Relaxed structures from a DFT study of Ru(acac)3 adsorbed on Ru(0001), with a full layer of H in fcc hollows

They can include metastable forms and reference structures, such as a clean host or a free molecule. Learned potentials proposed many of the starting structures, and made any amorphous part.

A slab (C15H46O6Ru101, net moment 1.2 μB), relaxed in r2SCAN+rVV10 with the first 50 atoms held:
168
Lattice="13.485 0 0 -6.7425 11.6784 0 0 0 31" pbc="T T F"
Ru 0 1.557 5
Ru 2.697 1.557 5
Ru 5.394 1.557 5
Ru 8.091 1.557 5
Ru 10.788 1.557 5
Ru -1.349 3.893 5
Ru 1.349 3.893 5
Ru 4.045 3.893 5
Ru 6.742 3.893 5
Ru 9.44 3.893 5
Ru -2.697 6.229 5
Ru 0 6.229 5
Ru 2.697 6.229 5
Ru 5.394 6.229 5
Ru 8.091 6.229 5
Ru -4.045 8.564 5
Ru -1.349 8.564 5
Ru 1.349 8.564 5
Ru 4.045 8.564 5
Ru 6.742 8.564 5
Ru -5.394 10.9 5
Ru -2.697 10.9 5
Ru 0 10.9 5
Ru 2.697 10.9 5
Ru 5.394 10.9 5
Ru 1.349 0.779 7.126
Ru 4.045 0.779 7.126
Ru 6.742 0.779 7.126
Ru 9.44 0.779 7.126
Ru 12.136 0.779 7.126
Ru 0 3.114 7.126
Ru 2.697 3.114 7.126
Ru 5.394 3.114 7.126
Ru 8.091 3.114 7.126
Ru 10.788 3.114 7.126
Ru -1.349 5.45 7.126
Ru 1.349 5.45 7.126
Ru 4.045 5.45 7.126
Ru 6.742 5.45 7.126
Ru 9.44 5.45 7.126
Ru -2.697 7.786 7.126
Ru 0 7.786 7.126
Ru 2.697 7.786 7.126
Ru 5.394 7.786 7.126
Ru 8.091 7.786 7.126
Ru -4.045 10.121 7.126
Ru -1.349 10.121 7.126
Ru 1.349 10.121 7.126
Ru 4.045 10.121 7.126
Ru 6.742 10.121 7.126
Ru 0.003 1.556 9.236
Ru 2.699 1.556 9.232
Ru 5.396 1.556 9.234
Ru 8.094 1.555 9.235
Ru 10.791 1.555 9.235
Ru -1.346 3.891 9.236
Ru 1.351 3.891 9.236
Ru 4.048 3.891 9.234
Ru 6.745 3.891 9.236
Ru 9.443 3.891 9.236
Ru -2.694 6.227 9.236
Ru 0.003 6.227 9.235
Ru 2.699 6.227 9.235
Ru 5.397 6.227 9.235
Ru 8.094 6.227 9.235
Ru -4.043 8.563 9.236
Ru -1.346 8.562 9.235
Ru 1.351 8.563 9.235
Ru 4.048 8.563 9.237
Ru 6.745 8.562 9.234
Ru -5.391 10.898 9.234
Ru -2.694 10.898 9.234
Ru 0.003 10.898 9.235
Ru 2.7 10.898 9.235
Ru 5.396 10.898 9.235
Ru 1.35 0.779 11.346
Ru 4.043 0.78 11.345
Ru 6.746 0.78 11.342
Ru 9.44 0.778 11.348
Ru 12.135 0.779 11.347
Ru 0 3.115 11.347
Ru 2.698 3.112 11.346
Ru 5.394 3.114 11.347
Ru 8.092 3.114 11.347
Ru 10.788 3.114 11.347
Ru -1.348 5.45 11.347
Ru 4.047 5.45 11.342
Ru 9.441 5.449 11.347
Ru 1.347 5.451 11.347
Ru 6.743 5.45 11.348
Ru -2.696 7.785 11.347
Ru 0 7.787 11.348
Ru 2.695 7.788 11.348
Ru 5.395 7.785 11.347
Ru 8.091 7.785 11.348
Ru -4.044 10.122 11.347
Ru -1.348 10.117 11.344
Ru 1.35 10.12 11.348
Ru 4.044 10.122 11.349
Ru 6.743 10.12 11.342
H 0.002 0.008 12.37
H 2.696 0 12.383
H 10.789 -0.001 12.385
H 1.349 2.335 12.381
H 4.047 2.335 12.383
H 6.74 2.34 12.379
H 9.438 2.336 12.382
H 12.136 2.334 12.382
H -2.698 4.672 12.381
H 0.001 4.673 12.382
H 2.692 4.665 12.37
H 5.398 4.669 12.379
H 8.089 4.671 12.381
H -4.047 7.009 12.381
H -1.35 7.007 12.381
H 1.35 7.007 12.383
H 4.041 7.013 12.37
H 6.745 7.007 12.383
H -5.388 9.34 12.375
H -2.697 9.345 12.382
H -0.003 9.347 12.383
H 2.698 9.341 12.387
H 5.387 9.345 12.372
H -1.361 11.677 12.356
H 1.352 11.677 12.376
H 6.699 0.653 14.342
H 4.38 5.669 14.613
H 2.613 5.863 14.577
H 6.87 9.575 14.568
H -0.914 10.851 14.716
H 6.019 11.135 14.672
H 5.579 7.653 14.808
C 6.23 0.086 15.154
C 3.513 6.005 15.178
C 6.247 10.207 15.198
C 4.782 8.167 15.329
H 5.427 0.694 15.569
C 3.62 7.441 15.587
C 4.974 9.531 15.604
O 1.259 10.428 15.897
H 3.4 5.39 16.075
H 6.804 10.475 16.101
O 2.571 7.899 16.171
O 4.132 10.287 16.188
C 0.527 11.428 16.175
Ru 2.55 9.601 17.192
C 7.408 0.571 17.309
H 6.723 1.404 17.389
O 0.951 8.923 18.163
C 8.4 0.472 18.277
O 2.546 11.227 18.349
O 3.851 8.779 18.456
H -0.831 7.122 18.889
C 1.018 8.131 19.163
C 8.515 1.515 19.347
H 9.478 2.02 19.251
H 7.716 2.251 19.291
C 3.506 8.023 19.427
H 5.359 6.988 19.566
C -0.315 7.673 19.677
C 2.194 7.685 19.777
H -0.93 8.543 19.913
C 4.655 7.492 20.231
H 8.503 1.032 20.326
H -0.223 7.042 20.558
H 2.075 7.022 20.622
H 5.19 8.327 20.689
H 4.332 6.804 21.009

A slab (C15H46O6Ru101, net moment 1.2 μB), relaxed in r2SCAN+rVV10 with the first 50 atoms held:
168
Lattice="13.485 0 0 -6.7425 11.6784 0 0 0 31" pbc="T T F"
Ru 0 1.557 5
Ru 2.697 1.557 5
Ru 5.394 1.557 5
Ru 8.091 1.557 5
Ru 10.788 1.557 5
Ru -1.349 3.893 5
Ru 1.349 3.893 5
Ru 4.045 3.893 5
Ru 6.742 3.893 5
Ru 9.44 3.893 5
Ru -2.697 6.229 5
Ru 0 6.229 5
Ru 2.697 6.229 5
Ru 5.394 6.229 5
Ru 8.091 6.229 5
Ru -4.045 8.564 5
Ru -1.349 8.564 5
Ru 1.349 8.564 5
Ru 4.045 8.564 5
Ru 6.742 8.564 5
Ru -5.394 10.9 5
Ru -2.697 10.9 5
Ru 0 10.9 5
Ru 2.697 10.9 5
Ru 5.394 10.9 5
Ru 1.349 0.779 7.126
Ru 4.045 0.779 7.126
Ru 6.742 0.779 7.126
Ru 9.44 0.779 7.126
Ru 12.136 0.779 7.126
Ru 0 3.114 7.126
Ru 2.697 3.114 7.126
Ru 5.394 3.114 7.126
Ru 8.091 3.114 7.126
Ru 10.788 3.114 7.126
Ru -1.349 5.45 7.126
Ru 1.349 5.45 7.126
Ru 4.045 5.45 7.126
Ru 6.742 5.45 7.126
Ru 9.44 5.45 7.126
Ru -2.697 7.786 7.126
Ru 0 7.786 7.126
Ru 2.697 7.786 7.126
Ru 5.394 7.786 7.126
Ru 8.091 7.786 7.126
Ru -4.045 10.121 7.126
Ru -1.349 10.121 7.126
Ru 1.349 10.121 7.126
Ru 4.045 10.121 7.126
Ru 6.742 10.121 7.126
Ru 0.002 1.555 9.237
Ru 2.7 1.556 9.235
Ru 5.397 1.555 9.236
Ru 8.094 1.555 9.235
Ru 10.79 1.555 9.236
Ru -1.346 3.891 9.235
Ru 1.352 3.891 9.234
Ru 4.048 3.891 9.237
Ru 6.745 3.891 9.235
Ru 9.442 3.891 9.234
Ru -2.694 6.227 9.235
Ru 0.003 6.226 9.232
Ru 2.7 6.227 9.236
Ru 5.397 6.227 9.235
Ru 8.093 6.227 9.234
Ru -4.043 8.562 9.236
Ru -1.346 8.562 9.234
Ru 1.352 8.563 9.236
Ru 4.048 8.562 9.236
Ru 6.745 8.562 9.235
Ru -5.391 10.899 9.235
Ru -2.694 10.899 9.233
Ru 0.003 10.899 9.235
Ru 2.7 10.899 9.232
Ru 5.396 10.898 9.235
Ru 1.349 0.779 11.348
Ru 4.045 0.778 11.347
Ru 6.744 0.778 11.349
Ru 9.439 0.775 11.349
Ru 12.134 0.777 11.349
Ru 0.001 3.114 11.348
Ru 2.698 3.114 11.347
Ru 5.394 3.114 11.347
Ru 8.091 3.114 11.347
Ru 10.787 3.114 11.341
Ru 1.348 5.45 11.346
Ru 4.046 5.45 11.347
Ru 6.742 5.45 11.347
Ru 9.439 5.449 11.346
Ru -1.347 5.451 11.347
Ru -2.696 7.785 11.348
Ru 0.001 7.782 11.343
Ru 2.697 7.786 11.349
Ru 5.394 7.784 11.346
Ru 8.091 7.785 11.347
Ru -4.045 10.121 11.347
Ru -1.35 10.123 11.341
Ru 1.353 10.123 11.345
Ru 4.042 10.123 11.348
Ru 6.743 10.121 11.341
H 0.008 9.339 12.349
H 0.003 0.004 12.371
H 2.693 0 12.384
H 5.394 0.004 12.379
H 8.089 0.001 12.387
H -1.344 2.337 12.369
H 1.344 2.334 12.384
H 4.045 2.336 12.381
H 6.744 2.336 12.382
H 9.434 2.329 12.373
H -2.698 4.681 12.374
H -0.004 4.668 12.383
H 2.696 4.673 12.38
H 5.394 4.672 12.381
H 8.092 4.67 12.382
H -1.349 7.01 12.383
H 1.346 7.009 12.382
H 4.047 7.009 12.382
H 6.741 7.01 12.382
H 9.438 7.007 12.381
H -5.39 9.34 12.378
H -2.7 9.341 12.379
H 2.697 9.344 12.386
H 5.383 9.342 12.367
H 4.038 11.674 12.384
H -1.043 10.099 14.373
H -1.835 3.247 14.569
H 9.871 3.288 14.64
H 6.083 9.359 14.633
H 7.089 10.827 14.644
H -0.077 8.668 14.711
H 12.686 1.171 14.821
C 10.78 3.006 15.175
C -0.693 9.438 15.174
C 6.365 10.243 15.208
C 11.828 0.723 15.304
C 10.723 1.557 15.547
H -1.568 8.991 15.645
C 5.142 11.031 15.558
O 1.339 10.402 15.838
O 9.629 1.185 16.083
H 10.809 3.597 16.095
H 6.827 9.888 16.133
C 0.119 10.232 16.148
O 4.207 10.338 16.104
Ru 2.702 11.16 17.108
C -0.52 10.775 17.278
H -1.576 10.567 17.382
O 2.513 9.449 18.106
C 0.053 11.628 18.213
O 8.032 0.291 18.261
O 10.797 0.239 18.359
H 3.221 7.031 18.881
C 3.234 9.142 19.115
H 4.918 0.23 19.244
H 5.966 1.662 19.156
C 5.948 0.578 19.279
C 4.539 11.267 19.345
H -0.379 0.677 19.47
C 2.983 7.765 19.654
C 4.192 9.964 19.719
H 1.921 7.653 19.883
C 12.307 0.346 20.136
H 6.377 0.36 20.259
H 3.572 7.555 20.544
H 11.847 1.244 20.553
H 4.709 9.553 20.575
H 5.987 11.429 20.942

A slab (C15H46O6Ru101, net moment 0.6 μB), relaxed in r2SCAN+rVV10 with the first 50 atoms held:
168
Lattice="13.485 0 0 -6.7425 11.6784 0 0 0 31" pbc="T T F"
Ru 0 1.557 5
Ru 2.697 1.557 5
Ru 5.394 1.557 5
Ru 8.091 1.557 5
Ru 10.788 1.557 5
Ru -1.349 3.893 5
Ru 1.349 3.893 5
Ru 4.045 3.893 5
Ru 6.742 3.893 5
Ru 9.44 3.893 5
Ru -2.697 6.229 5
Ru 0 6.229 5
Ru 2.697 6.229 5
Ru 5.394 6.229 5
Ru 8.091 6.229 5
Ru -4.045 8.564 5
Ru -1.349 8.564 5
Ru 1.349 8.564 5
Ru 4.045 8.564 5
Ru 6.742 8.564 5
Ru -5.394 10.9 5
Ru -2.697 10.9 5
Ru 0 10.9 5
Ru 2.697 10.9 5
Ru 5.394 10.9 5
Ru 1.349 0.779 7.126
Ru 4.045 0.779 7.126
Ru 6.742 0.779 7.126
Ru 9.44 0.779 7.126
Ru 12.136 0.779 7.126
Ru 0 3.114 7.126
Ru 2.697 3.114 7.126
Ru 5.394 3.114 7.126
Ru 8.091 3.114 7.126
Ru 10.788 3.114 7.126
Ru -1.349 5.45 7.126
Ru 1.349 5.45 7.126
Ru 4.045 5.45 7.126
Ru 6.742 5.45 7.126
Ru 9.44 5.45 7.126
Ru -2.697 7.786 7.126
Ru 0 7.786 7.126
Ru 2.697 7.786 7.126
Ru 5.394 7.786 7.126
Ru 8.091 7.786 7.126
Ru -4.045 10.121 7.126
Ru -1.349 10.121 7.126
Ru 1.349 10.121 7.126
Ru 4.045 10.121 7.126
Ru 6.742 10.121 7.126
Ru 0.005 1.556 9.236
Ru 2.7 1.555 9.236
Ru 5.396 1.556 9.235
Ru 8.09 1.554 9.228
Ru 10.794 1.553 9.229
Ru -1.348 3.892 9.239
Ru 1.35 3.89 9.239
Ru 4.049 3.89 9.238
Ru 6.747 3.89 9.238
Ru 9.442 3.894 9.226
Ru -2.693 6.228 9.234
Ru 0.001 6.227 9.236
Ru 2.699 6.227 9.237
Ru 5.398 6.226 9.236
Ru 8.093 6.227 9.234
Ru -4.042 8.562 9.237
Ru -1.346 8.563 9.236
Ru 1.351 8.563 9.238
Ru 4.048 8.564 9.237
Ru 6.747 8.563 9.235
Ru -5.392 10.899 9.236
Ru -2.694 10.899 9.236
Ru 0.002 10.897 9.236
Ru 2.699 10.9 9.24
Ru 5.397 10.896 9.234
Ru 4.047 0.779 11.349
Ru 6.763 0.788 11.349
Ru 9.44 0.803 11.315
Ru 12.12 0.789 11.349
Ru 8.114 3.099 11.314
Ru 10.768 3.099 11.311
Ru 1.345 5.448 11.346
Ru 4.049 5.448 11.339
Ru 9.44 5.427 11.349
Ru 6.738 5.45 11.35
Ru -2.694 7.786 11.35
Ru 0.001 7.786 11.349
Ru 2.696 7.788 11.345
Ru 5.396 7.787 11.348
Ru 8.088 7.787 11.347
Ru -1.347 10.121 11.348
Ru 1.352 10.118 11.35
Ru 4.043 10.119 11.348
Ru 6.743 10.121 11.349
Ru 1.348 0.78 11.351
Ru 0.002 3.117 11.351
Ru 2.696 3.111 11.352
Ru 5.393 3.116 11.352
Ru -1.339 5.449 11.351
Ru -4.045 10.121 11.352
H 5.4 0.004 12.373
H 8.093 0.023 12.379
H 10.786 0.02 12.375
H 13.477 0.005 12.375
H 1.338 2.329 12.389
H 4.055 2.331 12.386
H 6.761 2.328 12.377
H 12.117 2.323 12.371
H -0.011 4.668 12.393
H 2.69 4.67 12.362
H 5.403 4.664 12.387
H 8.109 4.662 12.375
H 10.776 4.659 12.367
H -1.352 7.002 12.388
H 1.347 7.01 12.379
H 4.051 7.019 12.364
H 6.742 7.006 12.387
H 9.44 6.994 12.369
H -5.39 9.345 12.386
H -2.701 9.343 12.386
H -0.001 9.347 12.385
H 2.696 9.345 12.388
H 5.394 9.345 12.384
H -4.044 11.675 12.38
H 8.701 2.916 14.131
H 9.992 1.681 14.244
H 9.506 5.307 14.41
H 2.755 6.526 14.404
H 4.061 5.312 14.472
H -2.858 7.672 14.485
C 9.535 2.541 14.729
H 1.592 0.325 14.812
H 3.545 3.059 15.034
O -1.734 3.299 15.002
C 10.55 3.588 15.008
C 3.173 5.696 14.973
C 2.137 4.64 15.196
H 3.242 0.778 15.262
C 2.528 3.297 15.319
C 10.025 4.963 15.319
O 0.938 5.061 15.286
C 2.2 0.824 15.573
C -2.984 7.448 15.555
C 1.716 2.235 15.718
H 9.131 2.224 15.7
C -2.532 6.051 15.783
H -4.049 7.566 15.764
H 3.467 6.079 15.956
H 9.22 4.878 16.064
H -2.386 8.147 16.134
O 0.538 2.34 16.219
O -1.446 5.843 16.333
Ru -0.422 4.067 16.369
H 2.059 0.281 16.509
O -1.782 3.208 17.588
O 0.758 4.616 17.862
C -1.563 2.989 18.826
H 10.698 1.261 19.033
C 0.623 4.187 19.058
H 9.893 2.768 19.441
C 10.836 2.225 19.527
C -0.434 3.408 19.541
H 2.678 4.228 19.604
C 1.727 4.606 19.985
H 1.798 5.695 19.997
H 11.058 2.062 20.579
H -0.395 3.137 20.587
H 1.574 4.242 20.999

A slab (C15H46O6Ru101, net moment 1.2 μB), relaxed in rev-vdW-DF2 with the first 50 atoms held:
168
Lattice="13.5565 0 0 -6.7782 11.7403 0 0 0 31.1643" pbc="T T F"
Ru 0 1.565 5.027
Ru 2.711 1.565 5.027
Ru 5.423 1.565 5.027
Ru 8.134 1.565 5.027
Ru 10.845 1.565 5.027
Ru -1.356 3.914 5.027
Ru 1.356 3.914 5.027
Ru 4.066 3.914 5.027
Ru 6.778 3.914 5.027
Ru 9.49 3.914 5.027
Ru -2.711 6.262 5.027
Ru 0 6.262 5.027
Ru 2.711 6.262 5.027
Ru 5.423 6.262 5.027
Ru 8.134 6.262 5.027
Ru -4.066 8.609 5.027
Ru -1.356 8.609 5.027
Ru 1.356 8.609 5.027
Ru 4.066 8.609 5.027
Ru 6.778 8.609 5.027
Ru -5.423 10.958 5.027
Ru -2.711 10.958 5.027
Ru 0 10.958 5.027
Ru 2.711 10.958 5.027
Ru 5.423 10.958 5.027
Ru 1.356 0.783 7.164
Ru 4.066 0.783 7.164
Ru 6.778 0.783 7.164
Ru 9.49 0.783 7.164
Ru 12.2 0.783 7.164
Ru 0 3.131 7.164
Ru 2.711 3.131 7.164
Ru 5.423 3.131 7.164
Ru 8.134 3.131 7.164
Ru 10.845 3.131 7.164
Ru -1.356 5.479 7.164
Ru 1.356 5.479 7.164
Ru 4.066 5.479 7.164
Ru 6.778 5.479 7.164
Ru 9.49 5.479 7.164
Ru -2.711 7.827 7.164
Ru 0 7.827 7.164
Ru 2.711 7.827 7.164
Ru 5.423 7.827 7.164
Ru 8.134 7.827 7.164
Ru -4.066 10.175 7.164
Ru -1.356 10.175 7.164
Ru 1.356 10.175 7.164
Ru 4.066 10.175 7.164
Ru 6.778 10.175 7.164
Ru 0.002 1.564 9.283
Ru 2.715 1.564 9.283
Ru 5.425 1.564 9.283
Ru 8.136 1.564 9.283
Ru 10.848 1.564 9.284
Ru -1.353 3.912 9.283
Ru 1.359 3.912 9.284
Ru 4.07 3.912 9.283
Ru 6.781 3.912 9.284
Ru 9.492 3.912 9.284
Ru -2.708 6.26 9.284
Ru 0.003 6.26 9.285
Ru 2.714 6.26 9.284
Ru 5.425 6.261 9.284
Ru 8.137 6.26 9.283
Ru -4.064 8.608 9.283
Ru -1.353 8.608 9.285
Ru 1.359 8.608 9.284
Ru 4.069 8.608 9.283
Ru 6.781 8.608 9.284
Ru -5.42 10.955 9.284
Ru -2.708 10.956 9.285
Ru 0.003 10.956 9.284
Ru 2.714 10.956 9.283
Ru 5.426 10.956 9.284
Ru 1.357 0.78 11.401
Ru 4.068 0.782 11.406
Ru 6.779 0.782 11.405
Ru 9.491 0.783 11.402
Ru 12.202 0.782 11.405
Ru 0 3.131 11.404
Ru 2.713 3.131 11.405
Ru 5.423 3.13 11.405
Ru 8.134 3.13 11.406
Ru 10.847 3.13 11.407
Ru -1.355 5.479 11.406
Ru 1.357 5.478 11.406
Ru 4.067 5.479 11.406
Ru 6.778 5.478 11.4
Ru 9.491 5.479 11.405
Ru -2.711 7.826 11.406
Ru 0.001 7.826 11.406
Ru 2.713 7.826 11.406
Ru 5.422 7.829 11.406
Ru 8.136 7.829 11.404
Ru -4.067 10.173 11.407
Ru -1.355 10.174 11.406
Ru 1.355 10.173 11.404
Ru 4.07 10.172 11.405
Ru 6.779 10.173 11.408
H 2.713 -0.001 12.447
H 5.422 0.001 12.449
H 8.13 0 12.441
H -1.354 2.351 12.45
H 1.356 2.355 12.436
H 0 4.694 12.45
H 2.712 4.696 12.45
H 5.418 4.694 12.445
H 8.138 4.694 12.444
H 10.843 4.696 12.45
H -1.356 7.045 12.449
H 1.356 7.044 12.449
H 9.487 7.043 12.45
H 6.777 7.055 12.435
H -2.712 9.392 12.45
H 2.712 9.393 12.446
H 4.065 11.735 12.44
H 6.778 11.737 12.446
H 4.065 2.348 12.45
H 6.778 2.349 12.451
H 9.49 2.348 12.451
H 4.068 7.043 12.452
H 0.001 9.393 12.45
H 5.421 9.394 12.456
H 8.132 9.392 12.454
H 6.523 5.711 14.465
H 1.557 0.776 14.635
H 9.488 0.48 14.69
H 0.307 2.045 14.798
H 2.415 10.455 14.762
H 11.701 1.185 14.921
H 8.112 6.389 14.859
C 0.797 1.206 15.306
C 7.228 5.903 15.291
C 2.811 11.322 15.312
C 12.012 0.283 15.448
C 13.378 0.141 15.716
H 7.504 4.935 15.729
C 4.234 11.065 15.718
O 6.634 8.059 16.031
H 1.327 1.575 16.198
H 2.198 11.44 16.22
C 6.581 6.809 16.3
O 4.433 9.941 16.303
O 7.14 10.868 16.311
Ru 6.099 9.506 17.323
C 5.925 6.243 17.415
H 5.937 5.156 17.486
O 7.769 9.062 18.315
C 5.194 6.934 18.382
O 5.083 8.218 18.466
O 5.566 10.957 18.583
H -3.26 9.396 19.057
H 3.358 6.398 19.336
C -5.353 9.736 19.321
H 4.589 5.1 19.371
C 4.432 6.182 19.44
C 6.297 11.356 19.563
H 12.345 1.625 19.673
C -4.019 9.276 19.844
C -6.015 10.817 19.928
H -4.067 8.204 20.085
C 12.49 0.763 20.343
H 4.738 6.536 20.435
H 11.497 0.48 20.722
H -3.707 9.836 20.733
H -5.517 11.276 20.78
H -0.429 1.062 21.182

A slab (C15H46O6Ru101, net moment 1.2 μB), relaxed in vdW-DF2 with the first 50 atoms held:
168
Lattice="13.9732 0 0 -6.9866 12.1011 0 0 0 32.1222" pbc="T T F"
Ru 0 1.613 5.181
Ru 2.795 1.613 5.181
Ru 5.589 1.613 5.181
Ru 8.384 1.613 5.181
Ru 11.178 1.613 5.181
Ru -1.398 4.034 5.181
Ru 1.398 4.034 5.181
Ru 4.191 4.034 5.181
Ru 6.986 4.034 5.181
Ru 9.782 4.034 5.181
Ru -2.795 6.455 5.181
Ru 0 6.455 5.181
Ru 2.795 6.455 5.181
Ru 5.589 6.455 5.181
Ru 8.384 6.455 5.181
Ru -4.191 8.874 5.181
Ru -1.398 8.874 5.181
Ru 1.398 8.874 5.181
Ru 4.191 8.874 5.181
Ru 6.986 8.874 5.181
Ru -5.589 11.295 5.181
Ru -2.795 11.295 5.181
Ru 0 11.295 5.181
Ru 2.795 11.295 5.181
Ru 5.589 11.295 5.181
Ru 1.398 0.807 7.384
Ru 4.191 0.807 7.384
Ru 6.986 0.807 7.384
Ru 9.782 0.807 7.384
Ru 12.575 0.807 7.384
Ru 0 3.227 7.384
Ru 2.795 3.227 7.384
Ru 5.589 3.227 7.384
Ru 8.384 3.227 7.384
Ru 11.178 3.227 7.384
Ru -1.398 5.647 7.384
Ru 1.398 5.647 7.384
Ru 4.191 5.647 7.384
Ru 6.986 5.647 7.384
Ru 9.782 5.647 7.384
Ru -2.795 8.068 7.384
Ru 0 8.068 7.384
Ru 2.795 8.068 7.384
Ru 5.589 8.068 7.384
Ru 8.384 8.068 7.384
Ru -4.191 10.487 7.384
Ru -1.398 10.487 7.384
Ru 1.398 10.487 7.384
Ru 4.191 10.487 7.384
Ru 6.986 10.487 7.384
Ru 0.002 1.612 9.568
Ru 2.798 1.612 9.569
Ru 5.591 1.612 9.569
Ru 8.386 1.612 9.567
Ru 11.181 1.612 9.569
Ru -1.395 4.032 9.569
Ru 1.4 4.032 9.57
Ru 4.195 4.032 9.569
Ru 6.989 4.031 9.569
Ru 9.784 4.032 9.57
Ru -2.792 6.453 9.569
Ru 0.003 6.452 9.57
Ru 2.797 6.452 9.569
Ru 5.591 6.453 9.569
Ru 8.387 6.453 9.569
Ru -4.189 8.873 9.569
Ru -1.395 8.873 9.57
Ru 1.4 8.872 9.57
Ru 4.194 8.872 9.568
Ru 6.989 8.873 9.57
Ru -5.587 11.292 9.57
Ru -2.792 11.293 9.571
Ru 0.002 11.293 9.569
Ru 2.797 11.293 9.568
Ru 5.592 11.292 9.569
Ru 6.985 5.647 11.748
Ru 1.398 0.805 11.75
Ru 4.192 0.807 11.757
Ru 6.987 0.807 11.757
Ru 9.781 0.808 11.753
Ru 12.576 0.807 11.753
Ru -0.001 3.227 11.756
Ru 2.795 3.227 11.756
Ru 5.589 3.226 11.756
Ru 8.383 3.226 11.756
Ru 11.179 3.226 11.758
Ru -1.398 5.647 11.756
Ru 1.397 5.647 11.757
Ru 4.192 5.648 11.758
Ru 9.782 5.648 11.755
Ru -2.796 8.067 11.757
Ru 0 8.067 11.757
Ru 2.796 8.067 11.757
Ru 5.588 8.07 11.758
Ru 8.385 8.07 11.756
Ru -4.193 10.486 11.758
Ru -1.397 10.487 11.757
Ru 1.395 10.486 11.754
Ru 4.195 10.484 11.753
Ru 6.987 10.485 11.758
H 2.794 0 12.777
H 5.588 0.002 12.779
H 8.383 0.001 12.775
H 11.175 -0.001 12.768
H -1.397 2.42 12.782
H 1.395 2.426 12.772
H 4.189 2.421 12.78
H 6.985 2.423 12.78
H 9.78 2.419 12.781
H -0.002 4.84 12.779
H 2.794 4.841 12.779
H 5.585 4.84 12.776
H 8.388 4.837 12.768
H 11.175 4.841 12.779
H -1.399 7.262 12.778
H 1.397 7.262 12.779
H 4.191 7.26 12.782
H 6.984 7.268 12.768
H 9.777 7.259 12.78
H -2.796 9.681 12.779
H 0 9.682 12.78
H 2.794 9.681 12.773
H 5.586 9.684 12.786
H 8.38 9.683 12.784
H 6.983 12.099 12.771
H 6.879 5.716 14.909
H 1.564 0.527 15.133
H 9.904 0.057 15.164
H 0.269 1.74 15.235
H 2.685 10.396 15.213
H 8.452 6.427 15.272
H 12.107 0.805 15.389
C 7.596 5.916 15.713
C 0.783 0.945 15.773
C 3.036 11.264 15.775
C 5.453 12.031 15.93
H 7.908 4.959 16.131
C 4.473 11.048 16.207
C 6.825 11.944 16.208
O 6.984 8.06 16.515
H 1.277 1.364 16.655
H 2.409 11.352 16.667
C 6.943 6.799 16.757
O 4.69 9.932 16.813
O 7.409 10.962 16.829
H 6.336 5.113 17.906
C 6.302 6.192 17.866
Ru 6.408 9.516 17.869
C 5.561 6.836 18.864
O 8.13 9.105 18.9
O 5.412 8.121 18.994
O 5.834 10.957 19.212
H -3.349 9.456 19.729
H 4.988 4.954 19.789
H 3.755 6.233 19.845
C 4.825 6.023 19.912
C -5.46 9.754 19.95
C 6.548 11.32 20.226
H 12.718 1.192 20.432
C -4.114 9.311 20.495
C -6.171 10.789 20.59
H -4.147 8.243 20.721
H 5.153 6.329 20.908
C 12.908 0.321 21.063
H -3.833 9.86 21.392
H 4.957 12.083 21.446
H -5.706 11.218 21.466
H 13.543 0.614 21.898
